Relaxed structures: P-3m1 Ge2As2Te5(0001) on F-43m InP(111)B

4 cells of Ge2As2Te5(0001) on 4 of InP(111)B, with [2-1-10] along [10-1]; the film is strained by +1.2% and +1.2% in the plane and −1.0% along its normal. The learned potential PET-MAD placed the film on the substrate, for up to three pairs of terminations. DFT then relaxed up to 6 Å on each side of the interface, with the rest of the substrate held and the rest of the film rigid, and the same atoms of each slab alone.

The interface (16 As, 16 Ge, 28 In, 28 P and 40 Te atoms), relaxed in r2SCAN+rVV10:
128
Lattice="8.3241 0 0 -4.162 7.2089 0 0 0 69.12" pbc="T T F"
In 4.173 2.575 7.397
In -2.222 5.916 7.396
In 2.248 5.921 7.395
P 0.015 0.289 7.513
P -1.818 3.456 7.512
P 1.844 3.461 7.509
P 0.013 7.205 7.581
In 0.009 0.018 10.1
In -2.058 3.595 10.101
In 2.071 3.595 10.098
In 0.01 7.208 10.191
P 2.083 1.206 10.988
P 6.259 1.204 10.989
P 0.007 4.796 10.989
P 4.169 4.805 10.97
In 2.081 1.202 13.529
In 6.243 1.202 13.529
In 0 4.806 13.529
In 4.162 4.806 13.529
P 0 2.403 14.378
P 4.162 2.403 14.378
P -2.081 6.007 14.378
P 2.081 6.007 14.378
In 0 2.403 16.927
In 4.162 2.403 16.927
In -2.081 6.007 16.927
In 2.081 6.007 16.927
P 0 0 17.777
P 4.162 0 17.777
P -2.081 3.604 17.777
P 2.081 3.604 17.777
In 0 0 20.326
In 4.162 0 20.326
In -2.081 3.604 20.326
In 2.081 3.604 20.326
P 2.081 1.202 21.175
P 6.243 1.202 21.175
P 0 4.806 21.175
P 4.162 4.806 21.175
In 2.081 1.202 23.724
In 6.243 1.202 23.724
In 0 4.806 23.724
In 4.162 4.806 23.724
P 4.163 2.397 24.513
P -2.075 6.01 24.513
P 2.075 6.011 24.505
P -0.004 2.405 24.738
In 4.151 2.252 27.04
In -1.956 6.091 27.04
In 1.939 6.088 27.029
In -0.032 2.419 27.427
P 2.186 3.67 27.956
P 6.087 3.694 27.998
P 4.157 7.082 27.957
P 4.159 0.001 28.205
In 4.098 4.841 29.344
Te 4.231 2.343 31.418
Te 0.091 2.353 31.362
Te -1.992 5.981 31.418
Te 2.147 5.972 31.408
As 8.308 0.017 32.881
As 2.069 3.617 32.881
As 6.191 3.638 32.919
As 4.074 0.051 33.128
Te 2.158 1.159 34.802
Te 6.313 1.153 34.794
Te 0.078 4.776 34.792
Te 4.255 4.754 34.787
Ge 0.036 2.388 36.494
Ge 4.198 2.388 36.494
Ge -2.045 5.992 36.494
Ge 2.117 5.992 36.494
Te -2.045 3.586 38.254
Te 2.117 3.586 38.254
Te -4.126 7.191 38.254
Te 0.036 7.191 38.254
Ge 2.118 1.187 40.013
Ge 6.28 1.187 40.013
Ge 0.037 4.791 40.013
Ge 4.199 4.791 40.013
Te 0.037 2.385 41.695
Te 4.199 2.385 41.695
Te -2.044 5.989 41.695
Te 2.118 5.989 41.695
As -2.044 3.59 43.547
As 2.118 3.59 43.547
As -4.125 7.194 43.547
As 0.037 7.194 43.547
Te 2.119 1.184 45.056
Te 6.281 1.184 45.056
Te 0.038 4.788 45.056
Te 4.2 4.788 45.056
Te 0.035 2.386 48.17
Te 4.197 2.386 48.17
Te -2.046 5.99 48.17
Te 2.116 5.99 48.17
As -2.046 3.59 49.677
As 2.116 3.59 49.677
As -4.127 7.194 49.677
As 0.035 7.194 49.677
Te 2.117 1.184 51.53
Te 6.279 1.184 51.53
Te 0.036 4.788 51.53
Te 4.198 4.788 51.53
Ge 0.036 2.388 53.211
Ge 4.198 2.388 53.211
Ge -2.045 5.992 53.211
Ge 2.117 5.992 53.211
Te -2.045 3.586 54.971
Te 2.117 3.586 54.971
Te -4.126 7.191 54.971
Te 0.036 7.191 54.971
Ge 2.118 1.187 56.73
Ge 6.28 1.187 56.73
Ge 0.037 4.791 56.73
Ge 4.199 4.791 56.73
Te 0.042 2.385 58.408
Te 4.204 2.385 58.408
Te -2.039 5.99 58.408
Te 2.123 5.99 58.408
As -2.045 3.592 60.216
As 2.117 3.592 60.216
As -4.126 7.197 60.216
As 0.036 7.197 60.216
Te 2.12 1.183 61.755
Te 6.282 1.183 61.755
Te 0.038 4.787 61.755
Te 4.2 4.787 61.755

The strained slab of P-3m1 Ge2As2Te5(0001) alone (16 As, 16 Ge and 40 Te atoms), relaxed in r2SCAN+rVV10:
72
Lattice="8.3241 0 0 -4.162 7.2089 0 0 0 44.8" pbc="T T F"
Te 0.073 2.365 7.221
Te 4.235 2.365 7.22
Te -2.008 5.97 7.221
Te 2.154 5.97 7.222
As 4.114 0.036 8.738
As 8.277 0.036 8.739
As 2.034 3.64 8.738
As 6.195 3.641 8.738
Te 2.169 1.154 10.576
Te 6.332 1.154 10.575
Te 0.088 4.758 10.575
Te 4.25 4.758 10.576
Ge 0.027 2.394 12.282
Ge 4.189 2.394 12.282
Ge -2.054 5.998 12.282
Ge 2.108 5.998 12.282
Te -2.053 3.592 14.043
Te 2.109 3.592 14.043
Te -4.134 7.196 14.043
Te 0.028 7.196 14.043
Ge 2.109 1.192 15.802
Ge 6.271 1.192 15.802
Ge 0.028 4.797 15.802
Ge 4.19 4.797 15.802
Te 0.029 2.391 17.484
Te 4.191 2.391 17.484
Te -2.052 5.995 17.484
Te 2.11 5.995 17.484
As -2.053 3.595 19.336
As 2.109 3.595 19.336
As -4.134 7.2 19.336
As 0.028 7.2 19.336
Te 2.11 1.19 20.844
Te 6.272 1.19 20.844
Te 0.029 4.794 20.844
Te 4.191 4.794 20.844
Te 0.026 2.392 23.958
Te 4.189 2.392 23.958
Te -2.054 5.996 23.958
Te 2.107 5.996 23.958
As -2.054 3.596 25.466
As 2.108 3.596 25.466
As -4.135 7.2 25.466
As 0.027 7.2 25.466
Te 2.108 1.189 27.318
Te 6.27 1.189 27.318
Te 0.027 4.794 27.318
Te 4.189 4.794 27.318
Ge 0.027 2.394 29
Ge 4.189 2.394 29
Ge -2.054 5.998 29
Ge 2.108 5.998 29
Te -2.053 3.592 30.76
Te 2.109 3.592 30.76
Te -4.134 7.196 30.76
Te 0.028 7.196 30.76
Ge 2.109 1.192 32.519
Ge 6.271 1.192 32.519
Ge 0.028 4.797 32.519
Ge 4.19 4.797 32.519
Te 0.033 2.391 34.197
Te 4.195 2.391 34.197
Te -2.048 5.995 34.197
Te 2.114 5.995 34.197
As -2.053 3.598 36.005
As 2.109 3.598 36.005
As -4.134 7.203 36.005
As 0.028 7.203 36.005
Te 2.111 1.189 37.544
Te 6.273 1.189 37.544
Te 0.03 4.793 37.544
Te 4.192 4.793 37.544

The interface (16 As, 16 Ge, 28 In, 28 P and 40 Te atoms), relaxed in r2SCAN+rVV10:
128
Lattice="8.3241 0 0 -4.162 7.2089 0 0 0 69.12" pbc="T T F"
P -2.079 6.01 6.579
In -2.077 3.839 8.147
In -3.952 7.098 8.153
In -0.203 7.091 8.154
P 6.247 1.202 8.736
In 2.088 3.614 9.038
P 2.087 1.191 9.328
P -0.014 4.817 9.327
P 4.189 4.822 9.328
In 6.242 1.203 11.516
In 2.081 1.203 11.853
In 0.002 4.806 11.852
In 4.161 4.806 11.854
P 0 2.403 12.613
P 4.162 2.403 12.613
P -2.081 6.007 12.613
P 2.081 6.007 12.613
In 0 2.403 15.162
In 4.162 2.403 15.162
In -2.081 6.007 15.162
In 2.081 6.007 15.162
P 0 0 16.011
P 4.162 0 16.011
P -2.081 3.604 16.011
P 2.081 3.604 16.011
In 0 0 18.56
In 4.162 0 18.56
In -2.081 3.604 18.56
In 2.081 3.604 18.56
P 2.081 1.202 19.41
P 6.243 1.202 19.41
P 0 4.806 19.41
P 4.162 4.806 19.41
In 2.081 1.202 21.958
In 6.243 1.202 21.958
In 0 4.806 21.958
In 4.162 4.806 21.958
P 0 2.403 22.808
P 4.162 2.403 22.808
P -2.081 6.007 22.808
P 2.081 6.007 22.808
In 0.016 2.387 25.359
In 4.169 2.408 25.364
In -2.078 6.017 25.357
In 2.113 6.018 25.359
P -2.047 3.614 26.209
P 2.073 3.621 26.231
P -4.14 7.208 26.198
P 0.019 7.191 26.213
In 4.205 0.342 28.741
In 5.985 3.428 28.737
In -4.102 7.198 28.748
In 2.446 3.417 28.755
P 2.081 1.158 29.828
P 6.352 1.161 29.793
P 4.222 4.863 29.828
Te -1.964 5.993 32.202
Te 4.207 2.43 32.269
Te 0.046 2.481 32.271
Te 2.083 6.009 32.273
As 4.143 0.033 33.712
As -2.063 3.694 33.715
As 2.067 3.672 33.79
As 8.256 0.101 33.868
Te 2.121 1.206 35.666
Te 6.327 1.204 35.656
Te 0.06 4.821 35.687
Te 4.222 4.846 35.665
Ge 0.028 2.442 37.334
Ge 4.19 2.442 37.334
Ge -2.053 6.046 37.334
Ge 2.109 6.046 37.334
Te 0.029 0.035 39.095
Te 4.191 0.035 39.095
Te -2.052 3.64 39.095
Te 2.11 3.64 39.095
Ge 2.11 1.24 40.854
Ge 6.272 1.24 40.854
Ge 0.029 4.845 40.854
Ge 4.191 4.845 40.854
Te 0.03 2.438 42.536
Te 4.192 2.438 42.536
Te -2.051 6.043 42.536
Te 2.111 6.043 42.536
As 0.029 0.039 44.388
As 4.191 0.039 44.388
As -2.052 3.643 44.388
As 2.11 3.643 44.388
Te 2.111 1.238 45.897
Te 6.273 1.238 45.897
Te 0.03 4.842 45.897
Te 4.192 4.842 45.897
Te 0.027 2.439 49.011
Te 4.189 2.439 49.011
Te -2.054 6.044 49.011
Te 2.108 6.044 49.011
As 0.027 0.039 50.518
As 4.189 0.039 50.518
As -2.054 3.644 50.518
As 2.108 3.644 50.518
Te 2.109 1.237 52.37
Te 6.271 1.237 52.37
Te 0.028 4.842 52.37
Te 4.19 4.842 52.37
Ge 0.028 2.442 54.052
Ge 4.19 2.442 54.052
Ge -2.053 6.046 54.052
Ge 2.109 6.046 54.052
Te 0.029 0.035 55.812
Te 4.191 0.035 55.812
Te -2.052 3.64 55.812
Te 2.11 3.64 55.812
Ge 2.11 1.24 57.571
Ge 6.272 1.24 57.571
Ge 0.029 4.845 57.571
Ge 4.191 4.845 57.571
Te 0.034 2.439 59.249
Te 4.196 2.439 59.249
Te -2.047 6.043 59.249
Te 2.115 6.043 59.249
As 0.029 0.042 61.057
As 4.191 0.042 61.057
As -2.053 3.646 61.057
As 2.11 3.646 61.057
Te 2.112 1.236 62.596
Te 6.274 1.236 62.596
Te 0.031 4.841 62.596
Te 4.193 4.841 62.596
